Relaxed structures from a DFT study of these cases:
- an O vacancy near the interface of amorphous SiO2 on amorphous InGaZnO4
- an O vacancy with added H near the interface of amorphous SiO2 on amorphous InGaZnO4

They can include metastable forms and reference structures, such as a clean host or a free molecule. Learned potentials proposed many of the starting structures, and made any amorphous part.

A periodic cell (Ga20HIn20O149Si35Zn20, charge +1), relaxed in r2SCAN:
245
Lattice="11 0 0 0 11 0 0 0 26.3236" pbc="T T T"
O 6.871 4.562 0.01
Si 9.316 10.106 0.123
O 4.719 10.298 0.128
O 7.622 9.992 0.187
O 6.703 1.909 0.4
O 9.759 0.569 0.507
O 1.54 7.481 0.548
Zn 8.823 2.167 0.616
O 4.632 3.774 0.582
Zn 0.45 5.787 0.594
Ga 6.271 0.173 0.737
O 2.134 2.521 0.743
O 2.057 10.435 0.825
In 5.41 5.82 0.946
O 9.55 6.021 1.037
O 6.672 7.478 1.168
O 9.997 9.042 1.178
Ga 0.891 8.752 1.911
Zn 3.007 3.889 1.967
In 8.656 7.58 1.953
In 1.854 1.021 2.203
O 9.054 3.217 2.216
O 1.053 4.742 2.224
O 6.051 10.814 2.506
O 4.302 5.428 2.695
Zn 4.574 9.413 2.655
Ga 10.678 3.63 2.911
O 2.648 8.477 2.855
O 10.91 7.513 3.137
O 0.706 10.294 3.149
O 6.017 2.876 3.189
O 3.477 10.945 3.323
O 0.491 2.07 3.443
O 3.164 2.558 3.438
Zn 7.865 2.488 3.508
Zn 3.629 7.013 3.733
O 8.156 8.543 3.742
Ga 5.547 4.536 3.804
Zn 0.784 5.933 3.876
Zn 7.368 10.284 3.896
In 5.012 1.228 3.976
O 7.012 5.656 3.971
O 5.102 8.248 4.2
Ga 2.215 9.863 4.176
O 8.548 0.811 4.254
O 10.315 4.579 4.535
In 10.63 0.587 4.683
O 2.38 6.164 4.948
Zn 6.781 7.429 4.865
In 9.939 8.161 4.884
Ga 2.527 2.225 5.141
O 6.099 10.909 5.286
O 1.773 0.562 5.417
O 4.748 4.608 5.464
In 8.353 4.992 5.464
O 7.279 3.153 5.62
O 2.677 8.999 5.719
O 10.76 9.789 5.789
O 4.252 1.929 5.912
Zn 4.954 9.313 5.925
O 8.558 7.021 6.016
O 0.162 6.976 6.229
O 10.088 1.865 6.314
O 1.843 3.551 6.284
Zn 10.843 3.664 6.3
Ga 3.125 4.974 6.274
In 7.886 1.218 6.361
Ga 1.886 7.52 6.511
Ga 5.605 3.482 6.723
O 6.136 7.905 6.871
O 8.272 10.33 7.13
O 9.423 4.752 7.339
In 1.993 10.471 7.257
O 2.975 6.357 7.46
Ga 4.501 0.951 7.591
O 6.588 4.896 7.639
Zn 10.087 9.792 7.632
O 4.244 10.135 7.585
O 6.124 1.79 7.655
Ga 10.02 6.587 7.655
Ga 7.509 8.778 7.72
O 3.984 3.882 7.902
O 2.775 1.237 8.241
O 1.562 8.595 8.205
Zn 10.361 1.645 8.299
Zn 5.632 6.572 8.302
Ga 2.372 3.008 8.444
O 8.464 2.134 8.485
O 9.182 8.114 8.463
O 0.327 10.992 8.468
Ga 7.964 3.979 8.557
O 0.544 3.203 8.776
O 0.307 6.084 8.965
In 2.28 6.913 9.409
O 6.874 9.246 9.411
Ga 6.795 1.438 9.493
O 4.359 7.599 9.454
In 4.784 9.579 9.72
O 5.064 0.671 9.783
Zn 4.793 4.062 9.799
Ga 10.783 4.534 9.832
O 6.593 3.317 9.884
O 8.921 4.743 9.987
Zn 0.975 9.607 9.973
O 3.094 3.02 10.256
O 6.36 6.223 10.402
O 3.527 5.523 10.577
In 8.557 9.051 10.611
O 2.843 10.097 10.751
O 10.278 10.211 10.757
In 3.193 1.104 10.929
O 7.773 0.837 10.978
O 1.416 7.956 11.106
Ga 7.945 5.808 11.196
Ga 4.801 6.737 11.269
O 9.852 2.566 11.495
O 0.571 4.806 11.473
Ga 10.494 0.841 11.611
Zn 2.456 4.237 11.615
O 9.101 7.173 11.588
In 7.791 2.857 11.694
O 1.244 1.421 11.917
O 4.743 8.494 11.986
O 5.708 2.578 12.278
In 0.229 6.784 12.37
O 7.541 9.253 12.465
O 7.577 4.712 12.623
In 2.704 8.941 12.706
Zn 7.909 0.135 12.864
Zn 10.813 3.597 12.959
O 3.672 1.138 13.052
O 4.569 5.822 13.078
O 9.888 0.096 13.28
O 6.027 0.095 13.429
Si 5.216 1.519 13.441
Ga 5.796 9.173 13.42
O 2.494 4.251 13.517
O 2.181 6.955 13.45
Zn 8.539 7.892 13.5
O 10.419 8.415 13.545
O 10.281 5.447 13.678
In 5.867 4.293 13.844
O 1.325 10.243 13.784
In 1.781 1.464 13.948
Si 3.118 5.703 13.924
O 8.184 2.056 14.077
Si 10.748 9.906 14.054
O 6.728 7.855 14.417
O 4.122 9.285 14.448
H 7.353 2.147 14.62
O 5.532 2.41 14.748
Si 9.63 2.578 14.861
Si 9.788 5.45 15.214
O 8.683 6.645 15.39
O 6.368 5.351 15.47
O 3.455 5.78 15.503
O 9.162 3.987 15.552
Si 7.034 6.769 15.612
O 10.244 9.979 15.594
O 2.086 1.996 15.838
Si 4.123 9.744 16.031
O 9.93 1.523 16.052
O 0.058 5.702 16.156
O 5.425 10.683 16.221
O 2.788 10.557 16.439
O 7.923 10.906 16.55
Si 9.527 0.036 16.589
O 4.428 3.805 16.958
Si 3.615 5.188 17.006
O 4.294 8.511 17.046
Si 2.489 1.042 17.072
O 6.696 7.408 17.051
Si 6.512 0.268 17.26
O 6.332 1.87 17.41
O 2.125 4.976 17.628
Si 0.603 5.526 17.657
O 3.799 1.502 17.91
Si 4.97 2.618 17.896
Si 5.298 7.544 17.87
O 4.477 6.162 17.977
O 10.036 10.772 18.087
O 1.313 1.011 18.168
O 0.566 7.011 18.301
O 10.624 4.546 18.499
O 6.39 10.607 18.734
Si 10.971 0.735 18.997
O 10.093 2.073 19.247
O 5.747 8.131 19.316
O 5.307 3.192 19.374
O 2.581 8.093 19.642
Si 10.355 3.573 19.764
Si 1.12 7.396 19.756
Si 5.83 9.655 19.909
O 4.295 9.979 20.334
O 0.337 0.054 20.403
O 3.11 4.099 20.448
O 0.132 8.431 20.505
O 1.259 6.043 20.62
O 0.662 3.504 20.704
Si 4.69 3.914 20.664
O 9.118 4.101 20.69
O 5.283 5.408 20.886
Si 3.306 8.835 20.895
Si 1.748 4.598 21.125
Si 0.592 9.761 21.323
O 6.679 9.814 21.268
O 2.151 9.582 21.743
O 4.046 7.687 21.782
O 4.954 3.036 21.996
Si 5.015 6.434 22.106
Si 8.816 3.98 22.277
O 7.525 3.057 22.538
O 6.471 6.999 22.477
O 1.906 4.722 22.722
O 10.777 9.912 22.687
Si 6.707 10.393 22.803
O 6.031 0.862 22.887
O 8.899 8.078 22.87
Si 6.086 2.462 22.992
O 10.143 3.432 23.019
O 8.546 5.436 23
O 8.284 10.636 23.128
Si 7.867 6.903 23.239
O 4.367 5.57 23.348
Si 9.414 9.528 23.419
Si 2.92 5.058 23.918
O 6.042 9.403 23.876
O 5.752 2.929 24.515
Si 10.555 3.442 24.59
O 0.722 2.352 24.834
O 2.965 3.688 24.803
O 2.368 6.334 24.768
O 7.604 6.936 24.853
O 9.712 9.489 25.001
O 2.82 9.082 25.104
O 2.978 0.921 25.157
O 10.893 4.933 25.19
O 9.121 3.176 25.346
Si 2.231 2.369 25.444
In 8.704 5.277 25.667
Si 2.747 7.573 25.742
In 6.202 8.458 25.656
Si 3.128 10.472 25.925
Si 5.931 3.232 26.092
O 4.306 7.3 26.228

A periodic cell (Ga20HIn20O149Si35Zn20, charge +1), relaxed in r2SCAN:
245
Lattice="11 0 0 0 11 0 0 0 26.3236" pbc="T T T"
O 4.791 10.31 0.018
Si 9.346 10.1 0.111
O 7.653 9.984 0.183
O 6.743 1.905 0.41
O 9.795 0.565 0.476
O 1.558 7.492 0.524
Zn 8.856 2.16 0.599
O 4.664 3.761 0.578
Zn 0.461 5.793 0.577
Ga 6.301 0.168 0.731
O 2.176 2.524 0.726
O 2.157 10.456 0.818
In 5.415 5.814 0.925
O 9.555 6.037 0.985
O 6.646 7.491 1.148
O 10.026 9.038 1.166
In 8.638 7.586 1.883
Ga 0.916 8.716 1.913
Zn 3.01 3.886 1.972
In 1.908 1.016 2.194
O 9.054 3.229 2.189
O 1.062 4.734 2.192
O 6.043 10.777 2.489
O 4.299 5.412 2.676
Zn 4.609 9.376 2.709
O 2.716 8.456 2.844
Ga 10.694 3.61 2.867
O 10.967 7.486 3.114
O 0.742 10.257 3.132
O 6 2.829 3.172
O 0.477 2.029 3.36
O 3.509 10.929 3.359
O 3.147 2.544 3.45
Zn 7.862 2.493 3.474
O 8.171 8.551 3.659
Ga 5.543 4.499 3.777
Zn 3.658 6.985 3.753
Zn 7.41 10.285 3.841
O 7.007 5.607 3.892
Zn 0.808 5.9 3.874
In 5.036 1.199 4.019
O 8.556 0.823 4.223
Ga 2.24 9.838 4.164
O 5.131 8.216 4.278
O 10.356 4.536 4.502
In 10.636 0.585 4.637
Zn 6.832 7.398 4.822
In 9.939 8.136 4.825
O 2.403 6.125 4.946
Ga 2.534 2.193 5.162
O 6.186 10.885 5.287
O 1.733 0.545 5.422
O 4.76 4.562 5.449
In 8.385 4.946 5.384
O 7.294 3.14 5.587
O 2.607 8.99 5.72
O 8.527 6.961 5.843
O 10.542 9.826 5.772
O 4.232 1.866 5.926
Zn 5.068 9.302 5.982
O 0.162 6.962 6.169
In 7.91 1.198 6.339
O 10.107 1.848 6.29
O 1.856 3.531 6.31
Zn 10.851 3.652 6.289
Ga 3.154 4.956 6.285
Ga 1.881 7.49 6.5
Ga 5.644 3.491 6.728
O 6.199 7.941 6.998
O 9.444 4.758 7.296
In 1.981 10.459 7.266
O 2.998 6.359 7.448
O 8.146 10.492 7.535
Ga 4.5 0.949 7.647
O 6.132 1.805 7.601
Ga 10.043 6.567 7.612
Zn 10.02 9.804 7.642
O 4.23 10.126 7.561
O 6.591 4.89 7.662
O 4.007 3.881 7.904
Ga 7.528 8.791 7.928
O 1.55 8.581 8.195
O 2.747 1.231 8.266
Zn 10.369 1.644 8.275
Zn 5.657 6.568 8.348
O 9.229 8.085 8.309
O 8.501 2.202 8.441
Ga 2.386 3.023 8.435
O 0.3 10.965 8.502
Ga 7.974 4.01 8.585
O 0.556 3.187 8.813
O 0.351 6.066 8.909
Ga 6.855 1.427 9.371
In 2.281 6.919 9.395
O 4.351 7.588 9.492
O 5.062 0.666 9.68
O 6.846 9.031 9.653
In 4.764 9.57 9.698
Zn 4.853 4.075 9.829
Ga 10.759 4.559 9.788
O 6.635 3.254 9.913
O 8.925 4.874 9.944
Zn 0.903 9.562 9.959
O 3.133 3.032 10.247
O 6.256 6.026 10.429
O 3.453 5.545 10.598
O 2.834 10.067 10.717
O 7.723 0.684 10.829
In 3.137 1.085 10.852
O 10.303 10.241 10.915
In 8.312 9.614 10.975
O 1.365 7.952 11.094
Ga 7.904 5.805 11.231
Ga 4.773 6.704 11.3
O 9.783 2.548 11.454
Zn 2.349 4.253 11.522
O 0.475 4.828 11.474
Ga 10.585 0.916 11.563
O 8.912 7.285 11.684
In 7.731 2.646 11.778
O 1.257 1.566 11.933
O 4.79 8.477 12.022
O 5.712 2.509 12.335
In 0.122 6.83 12.328
O 7.602 4.608 12.606
In 2.72 8.881 12.67
Zn 10.636 3.658 12.923
O 3.571 1.11 12.952
O 7.655 9.553 12.983
O 4.559 5.713 13.078
O 10.108 0.135 13.415
O 2.169 6.855 13.385
Si 5.057 1.53 13.473
O 2.454 4.171 13.473
Ga 5.75 9.161 13.519
O 5.839 0.112 13.609
Zn 8.502 7.857 13.562
O 10.402 8.398 13.637
O 10.214 5.507 13.694
O 1.457 10.078 13.804
In 1.97 2.077 13.916
In 5.923 4.203 13.88
Si 3.113 5.636 13.9
Zn 7.739 0.218 13.996
H 10.342 0.918 13.955
O 8.181 2.078 14.025
Si 10.944 9.796 14.171
O 6.609 7.665 14.311
O 4.096 9.169 14.507
O 4.992 2.511 14.734
Si 9.459 2.68 14.873
Si 9.746 5.518 15.236
O 8.629 6.698 15.435
O 6.384 5.25 15.533
O 3.414 5.687 15.487
O 9.09 4.074 15.606
Si 6.96 6.712 15.593
O 10.373 10.03 15.677
O 1.979 2.055 15.903
O 9.875 1.573 16.006
Si 4.057 9.711 16.05
O 0.03 5.757 16.16
O 5.416 10.583 16.235
O 7.913 10.911 16.332
O 2.758 10.592 16.4
Si 9.536 0.086 16.578
O 4.402 3.788 17.033
Si 3.579 5.154 17.013
O 6.576 7.45 16.969
Si 2.436 1.05 17.067
O 4.168 8.529 17.132
Si 6.517 0.224 17.203
O 6.291 1.815 17.358
O 2.082 4.954 17.622
Si 0.585 5.563 17.656
O 3.752 1.475 17.926
Si 4.946 2.568 17.912
Si 5.224 7.549 17.865
O 4.426 6.157 17.966
O 9.877 10.863 18.119
O 1.247 0.935 18.154
O 0.614 7.054 18.286
O 10.578 4.62 18.507
O 6.534 10.545 18.669
Si 10.909 0.761 19.016
O 10.086 2.132 19.245
O 5.765 8.111 19.293
O 5.343 3.11 19.391
O 2.644 8.147 19.608
Si 1.203 7.419 19.733
Si 10.338 3.633 19.767
Si 5.913 9.638 19.866
O 4.388 10.016 20.287
O 0.252 0.057 20.414
O 3.121 3.994 20.422
O 0.207 8.428 20.507
O 1.391 6.054 20.563
O 0.653 3.554 20.686
Si 4.706 3.872 20.656
O 9.11 4.148 20.707
O 5.235 5.398 20.842
Si 3.373 8.893 20.856
Si 1.794 4.592 21.094
O 6.769 9.804 21.216
Si 0.631 9.775 21.315
O 4.095 7.732 21.748
O 2.213 9.675 21.672
O 4.988 3.038 22.01
Si 5.03 6.444 22.062
Si 8.836 3.989 22.297
O 6.514 6.96 22.397
O 7.554 3.056 22.551
O 1.946 4.729 22.688
O 10.853 9.862 22.706
O 6.087 0.844 22.842
Si 6.78 10.382 22.756
O 8.927 8.066 22.854
Si 6.12 2.442 22.992
O 10.176 3.435 23.007
O 8.567 5.432 23.053
O 8.358 10.635 23.08
Si 7.873 6.911 23.229
O 4.387 5.605 23.322
Si 9.462 9.509 23.407
O 6.126 9.368 23.808
Si 2.942 5.084 23.895
O 5.776 2.879 24.519
Si 10.591 3.445 24.579
O 2.371 6.366 24.722
O 0.765 2.362 24.816
O 2.994 3.722 24.791
O 7.584 6.953 24.835
O 9.731 9.471 24.991
O 3.02 0.944 25.121
O 2.843 9.101 25.076
O 10.923 4.938 25.17
O 9.157 3.173 25.331
Si 2.273 2.388 25.428
In 8.716 5.277 25.617
In 6.189 8.479 25.631
Si 2.76 7.591 25.712
Si 3.182 10.493 25.886
Si 5.962 3.219 26.089
O 4.313 7.296 26.193
O 6.888 4.563 26.299

A periodic cell (Ga20HIn20O149Si35Zn20, charge +3), relaxed in HSE06:
245
Lattice="11 0 0 0 11 0 0 0 26.3236" pbc="T T T"
O 6.863 4.567 0.018
Si 9.276 10.094 0.117
O 4.683 10.317 0.112
O 7.587 9.992 0.23
O 9.757 0.557 0.408
O 6.699 1.917 0.415
Zn 8.844 2.156 0.487
Zn 0.442 5.829 0.541
O 1.546 7.504 0.521
O 4.633 3.779 0.581
Ga 6.224 0.184 0.712
O 2.139 2.51 0.736
O 2.041 10.428 0.833
In 5.376 5.818 0.914
O 9.543 6.058 1.006
O 6.644 7.461 1.117
O 9.978 9.079 1.2
In 8.61 7.605 1.862
Ga 0.895 8.781 1.863
Zn 2.998 3.888 1.959
O 9.096 3.261 2.07
In 1.866 1.03 2.189
O 1.067 4.773 2.172
O 5.99 10.858 2.49
Zn 4.553 9.45 2.644
O 4.294 5.45 2.687
Ga 10.7 3.652 2.811
O 2.679 8.503 2.826
O 10.963 7.553 3.101
Zn 7.834 2.522 3.249
O 5.984 2.89 3.225
O 0.685 10.286 3.174
O 0.468 2.076 3.35
O 3.451 10.985 3.365
O 3.129 2.575 3.463
O 8.121 8.572 3.631
Zn 3.639 7.038 3.722
Ga 5.52 4.558 3.803
Zn 0.808 5.966 3.814
Zn 7.411 10.347 3.761
O 6.972 5.675 3.924
In 4.99 1.256 4.011
O 8.513 0.935 4.123
Ga 2.21 9.852 4.133
O 5.088 8.299 4.23
O 10.342 4.588 4.448
In 10.584 0.654 4.597
Zn 6.812 7.473 4.787
In 9.926 8.244 4.753
O 2.376 6.191 4.957
Ga 2.473 2.204 5.151
In 8.402 4.99 5.307
O 6.218 10.969 5.25
O 1.624 0.588 5.464
O 4.725 4.583 5.473
O 7.288 3.264 5.661
O 2.553 9.077 5.719
O 10.028 10.004 5.733
O 8.604 6.982 5.836
O 4.142 1.836 5.924
Zn 5.053 9.427 5.89
O 0.178 7.188 6.137
In 7.876 1.259 6.208
O 10.045 1.918 6.245
Zn 10.824 3.708 6.218
Ga 3.099 4.975 6.248
O 1.822 3.577 6.28
Ga 1.92 7.549 6.497
Ga 5.66 3.57 6.746
O 6.188 8.042 6.87
O 9.429 4.834 7.283
In 2.003 10.533 7.279
O 3.127 6.431 7.412
Ga 9.931 6.718 7.435
O 6.127 1.865 7.511
O 4.221 10.178 7.524
Ga 4.508 1.002 7.639
Zn 9.88 9.969 7.644
O 6.487 4.982 7.735
O 7.873 10.725 7.794
O 3.969 3.928 7.944
Ga 7.424 8.872 7.932
Zn 5.291 6.634 7.96
Zn 10.422 1.735 8.215
O 9.144 8.228 8.246
O 1.651 8.659 8.226
O 0.276 0.005 8.445
O 2.77 1.276 8.37
O 8.567 2.266 8.449
Ga 2.401 3.077 8.511
Ga 7.941 4.038 8.506
O 0.32 6.243 8.749
O 0.579 3.283 8.829
Ga 7.035 1.194 9.117
In 2.251 6.993 9.398
O 4.384 7.562 9.477
O 5.143 0.635 9.612
Ga 10.748 4.758 9.597
In 4.732 9.568 9.639
O 6.777 8.923 9.668
O 6.627 3.153 9.772
Zn 4.919 4.123 9.81
O 8.904 4.833 9.922
Zn 0.889 9.623 9.948
O 3.125 3.095 10.348
O 3.275 5.666 10.686
O 6.137 5.751 10.715
O 2.911 10.097 10.732
O 7.766 0.61 10.758
In 3.215 1.11 10.768
In 8.289 9.496 10.909
O 10.228 10.164 10.867
O 1.361 8.024 11.124
Ga 7.892 5.796 11.183
Ga 4.705 6.718 11.28
O 0.365 4.968 11.358
In 7.691 2.603 11.453
Zn 2.223 4.309 11.574
O 8.914 7.228 11.703
Ga 10.41 0.722 11.801
O 9.704 2.393 11.815
O 1.212 1.159 11.869
O 4.732 8.425 12.072
O 5.845 2.588 12.389
In 0.151 6.925 12.378
O 7.896 4.488 12.549
H 1.493 0.559 12.591
Zn 10.027 4.067 12.56
In 2.703 8.922 12.682
O 3.589 1.285 12.924
O 7.536 9.431 12.869
O 4.568 5.702 13.146
Si 5.135 1.522 13.399
O 9.873 0.051 13.494
O 2.199 6.926 13.454
Ga 5.745 9.095 13.522
O 5.901 0.131 13.555
O 2.404 4.279 13.558
Zn 8.494 7.862 13.577
Zn 7.88 0.168 13.743
In 6.057 4.279 13.717
O 10.368 8.375 13.742
O 1.33 10.12 13.684
O 10.369 5.474 13.777
Si 3.142 5.724 13.972
Si 10.823 9.87 14.178
O 7.928 2.046 14.4
O 6.655 7.625 14.404
O 4.12 9.223 14.517
In 2.855 2.548 14.566
O 4.938 2.541 14.671
Si 9.868 5.502 15.301
Si 8.895 2.508 15.517
O 6.528 5.127 15.457
O 8.699 6.607 15.477
O 9.265 4.012 15.639
O 3.434 5.67 15.561
Si 7.038 6.618 15.632
O 10.414 10.036 15.756
O 1.875 1.94 16.135
Si 4.117 9.679 16.089
O 0.121 5.728 16.231
O 5.44 10.598 16.265
O 9.756 1.528 16.379
O 2.805 10.517 16.495
O 7.934 10.774 16.563
Si 9.541 10.919 16.772
O 4.342 3.724 17.024
O 6.666 7.258 17.048
Si 3.597 5.153 17.1
O 4.298 8.441 17.089
Si 6.515 0.199 17.289
Si 2.456 0.918 17.252
O 6.324 1.823 17.347
O 2.116 4.981 17.719
Si 0.599 5.535 17.758
Si 4.967 2.55 17.949
Si 5.312 7.487 17.91
O 3.82 1.413 17.983
O 4.495 6.104 18.033
O 9.974 10.675 18.28
O 1.335 0.753 18.376
O 0.524 7.016 18.387
O 10.602 4.508 18.503
O 6.429 10.607 18.773
Si 10.945 0.64 19.174
O 10.131 2.029 19.266
O 5.818 8.116 19.308
O 5.356 3.141 19.39
O 2.575 8.11 19.66
Si 10.364 3.536 19.784
Si 1.137 7.387 19.826
Si 5.87 9.626 19.937
O 4.334 9.944 20.327
O 3.133 4.003 20.449
O 0.227 0.023 20.613
O 1.336 5.998 20.604
O 0.17 8.393 20.626
O 0.682 3.481 20.692
Si 4.714 3.859 20.687
O 9.109 4.054 20.668
O 5.27 5.366 20.885
Si 3.328 8.828 20.91
Si 1.786 4.548 21.127
O 6.723 9.8 21.276
Si 0.623 9.713 21.464
O 4.056 7.657 21.763
O 2.206 9.601 21.773
O 4.987 2.985 22.006
Si 5.015 6.403 22.1
Si 8.822 3.962 22.261
O 6.467 6.976 22.449
O 7.548 3.029 22.539
O 1.928 4.688 22.716
O 8.893 8.045 22.833
Si 6.775 10.382 22.808
O 6.09 0.838 22.914
O 8.541 5.42 22.946
O 10.87 9.784 22.863
Si 6.121 2.435 23.011
O 10.174 3.445 22.973
O 8.36 10.61 23.095
Si 7.864 6.874 23.205
O 4.367 5.553 23.344
Si 9.423 9.456 23.448
Si 2.923 5.05 23.919
O 6.112 9.391 23.873
O 5.771 2.915 24.522
Si 10.555 3.477 24.546
O 2.363 6.336 24.745
O 0.707 2.386 24.837
O 2.962 3.69 24.813
O 7.597 6.899 24.816
O 9.599 9.364 25.039
O 2.931 0.916 25.145
O 2.801 9.092 25.085
O 10.869 4.96 25.159
O 9.102 3.214 25.261
Si 2.214 2.373 25.437
In 6.211 8.434 25.625
In 8.691 5.278 25.662
Si 2.744 7.582 25.709
Si 3.098 10.475 25.911
Si 5.933 3.238 26.094
O 4.3 7.301 26.188

A periodic cell (Ga20HIn20O149Si35Zn20, charge +3), relaxed in HSE06:
245
Lattice="11 0 0 0 11 0 0 0 26.3236" pbc="T T T"
Si 9.301 10.092 0.113
O 4.71 10.311 0.094
O 7.611 9.987 0.223
O 9.781 0.552 0.429
O 6.721 1.914 0.428
Zn 8.867 2.15 0.482
Zn 0.45 5.823 0.541
O 1.56 7.497 0.518
O 4.654 3.769 0.587
Ga 6.247 0.176 0.709
O 2.148 2.505 0.732
O 2.068 10.42 0.83
In 5.392 5.811 0.911
O 9.548 6.054 0.993
O 6.644 7.465 1.122
O 9.998 9.067 1.19
In 8.615 7.606 1.842
Ga 0.911 8.77 1.859
Zn 3.01 3.883 1.951
O 9.119 3.255 2.066
In 1.876 1.02 2.18
O 1.078 4.768 2.175
O 6 10.846 2.486
O 4.304 5.446 2.684
Zn 4.566 9.436 2.653
Ga 10.717 3.645 2.817
O 2.697 8.495 2.829
O 10.982 7.544 3.096
Zn 7.845 2.513 3.223
O 6 2.887 3.232
O 0.699 10.283 3.164
O 0.493 2.075 3.366
O 3.142 2.567 3.448
O 3.46 10.975 3.364
O 8.135 8.573 3.616
Zn 3.648 7.027 3.729
Ga 5.524 4.554 3.804
Zn 0.819 5.957 3.82
Zn 7.423 10.347 3.761
O 6.98 5.666 3.917
In 4.995 1.252 3.994
O 8.522 0.937 4.119
Ga 2.217 9.847 4.133
O 5.104 8.287 4.245
O 10.352 4.575 4.455
In 10.593 0.651 4.596
In 9.934 8.233 4.74
Zn 6.832 7.468 4.775
O 2.384 6.184 4.963
Ga 2.462 2.203 5.13
O 6.225 10.974 5.249
In 8.414 4.986 5.296
O 1.629 0.581 5.468
O 4.725 4.584 5.475
O 7.289 3.273 5.683
O 2.55 9.072 5.718
O 10.049 9.992 5.718
O 8.599 6.982 5.823
O 4.142 1.842 5.894
Zn 5.08 9.416 5.898
O 0.178 7.17 6.127
In 7.879 1.265 6.202
Zn 10.817 3.696 6.239
O 10.045 1.901 6.258
O 1.817 3.568 6.273
Ga 3.097 4.967 6.261
Ga 1.919 7.545 6.497
Ga 5.659 3.573 6.743
O 6.203 8.057 6.913
O 9.413 4.842 7.287
In 1.995 10.52 7.285
O 3.136 6.435 7.415
Ga 9.933 6.717 7.432
O 6.11 1.865 7.51
O 4.227 10.165 7.52
Ga 4.502 0.987 7.571
Zn 9.891 9.961 7.621
O 6.445 4.981 7.768
O 7.886 10.735 7.792
O 3.94 3.919 7.945
Zn 5.266 6.657 7.954
Ga 7.441 8.881 7.979
Zn 10.395 1.721 8.242
O 9.165 8.231 8.244
O 1.63 8.653 8.214
O 2.788 1.267 8.346
O 8.549 2.29 8.442
Ga 2.377 3.058 8.512
Ga 7.92 4.056 8.517
O 0.263 10.994 8.469
O 0.321 6.23 8.741
O 0.554 3.279 8.824
Ga 7.037 1.218 9.101
In 2.23 7.011 9.401
O 4.366 7.575 9.489
O 5.167 0.601 9.604
Ga 10.726 4.76 9.599
In 4.753 9.549 9.645
O 6.827 8.959 9.723
O 6.595 3.156 9.79
Zn 4.92 4.203 9.758
O 8.883 4.837 9.932
Zn 0.884 9.689 9.995
O 3.051 3.062 10.357
O 3.292 5.642 10.633
O 7.744 0.647 10.732
In 3.399 1.109 10.706
O 6.135 5.794 10.693
O 2.837 10.15 10.717
In 8.328 9.624 10.969
O 10.309 10.313 11.045
O 1.336 8.038 11.129
Ga 7.879 5.809 11.203
Ga 4.69 6.711 11.305
O 0.327 4.98 11.36
In 7.677 2.607 11.471
Zn 2.189 4.34 11.538
O 8.933 7.222 11.719
O 9.687 2.407 11.887
Ga 10.458 0.796 12.11
O 4.71 8.447 12.06
In 0.131 6.927 12.399
O 5.869 2.52 12.454
Zn 9.979 4.099 12.592
O 7.845 4.492 12.557
O 1.155 1.379 12.669
In 2.687 8.922 12.69
O 3.673 1.064 12.801
O 7.531 9.452 12.898
H 1.422 0.501 13.053
O 4.532 5.678 13.122
Si 5.114 1.464 13.445
O 2.18 6.909 13.432
O 2.351 4.269 13.5
Ga 5.731 9.093 13.531
Zn 8.457 7.845 13.566
O 5.916 0.108 13.713
O 9.814 10.997 13.689
In 5.969 4.218 13.756
O 10.336 5.482 13.808
O 10.331 8.324 13.821
O 1.288 10.043 13.756
Zn 7.848 0.12 13.997
Si 3.101 5.683 13.956
In 2.551 2.337 14.221
Si 10.791 9.796 14.302
O 6.622 7.59 14.367
O 7.898 2.067 14.488
O 4.096 9.204 14.515
O 4.689 2.521 14.608
Si 9.841 5.516 15.334
O 6.498 5.102 15.454
O 3.409 5.656 15.538
O 8.65 6.596 15.508
Si 8.893 2.517 15.584
Si 6.99 6.6 15.619
O 9.283 4.015 15.706
O 10.437 9.964 15.89
O 1.867 1.972 16.03
Si 4.072 9.671 16.088
O 0.099 5.781 16.246
O 5.426 10.535 16.306
O 9.755 1.506 16.416
O 2.776 10.551 16.436
O 7.926 10.76 16.537
Si 9.532 10.903 16.829
O 4.393 3.745 17.032
O 6.575 7.273 17.006
Si 3.575 5.124 17.074
O 4.196 8.437 17.099
Si 2.417 0.97 17.165
Si 6.503 0.174 17.296
O 6.297 1.792 17.336
O 2.094 4.931 17.693
Si 0.602 5.542 17.758
O 3.765 1.435 17.949
Si 4.944 2.538 17.938
Si 5.236 7.489 17.897
O 4.429 6.106 18.027
O 1.267 0.793 18.269
O 0.576 7.02 18.393
O 9.906 10.7 18.358
O 10.584 4.541 18.515
O 6.463 10.597 18.786
Si 10.945 0.673 19.171
O 10.125 2.058 19.296
O 5.781 8.116 19.284
O 5.343 3.091 19.398
O 2.612 8.126 19.673
Si 10.358 3.569 19.796
Si 1.173 7.404 19.831
Si 5.883 9.613 19.938
O 3.138 4.006 20.45
O 4.361 9.959 20.36
O 0.321 0.06 20.593
O 1.367 6.028 20.634
O 0.198 8.425 20.607
O 0.681 3.517 20.695
Si 4.717 3.842 20.683
O 9.106 4.088 20.687
O 5.285 5.347 20.879
Si 3.359 8.833 20.931
Si 1.8 4.565 21.132
O 6.752 9.761 21.272
Si 0.658 9.738 21.451
O 4.089 7.652 21.771
O 2.232 9.593 21.799
O 4.987 2.982 22.014
Si 5.039 6.388 22.095
Si 8.827 3.964 22.279
O 6.497 6.952 22.44
O 7.55 3.034 22.549
O 1.944 4.678 22.723
O 8.919 8.042 22.84
O 10.875 9.816 22.833
Si 6.785 10.367 22.795
O 6.101 0.825 22.881
Si 6.125 2.421 23.006
O 10.183 3.433 22.973
O 8.562 5.413 22.999
O 8.366 10.606 23.095
Si 7.883 6.878 23.217
O 4.388 5.545 23.344
Si 9.443 9.464 23.438
Si 2.944 5.043 23.919
O 6.118 9.382 23.863
O 5.778 2.875 24.527
Si 10.574 3.468 24.544
O 2.38 6.329 24.743
O 0.727 2.376 24.828
O 2.983 3.686 24.818
O 7.608 6.917 24.826
O 9.638 9.384 25.028
O 2.951 0.911 25.143
O 2.819 9.085 25.082
O 10.888 4.949 25.159
O 9.121 3.204 25.259
Si 2.232 2.367 25.433
In 8.705 5.273 25.642
In 6.21 8.437 25.623
Si 2.758 7.575 25.707
Si 3.12 10.469 25.904
Si 5.948 3.226 26.092
O 4.312 7.294 26.189
O 6.873 4.563 26.319
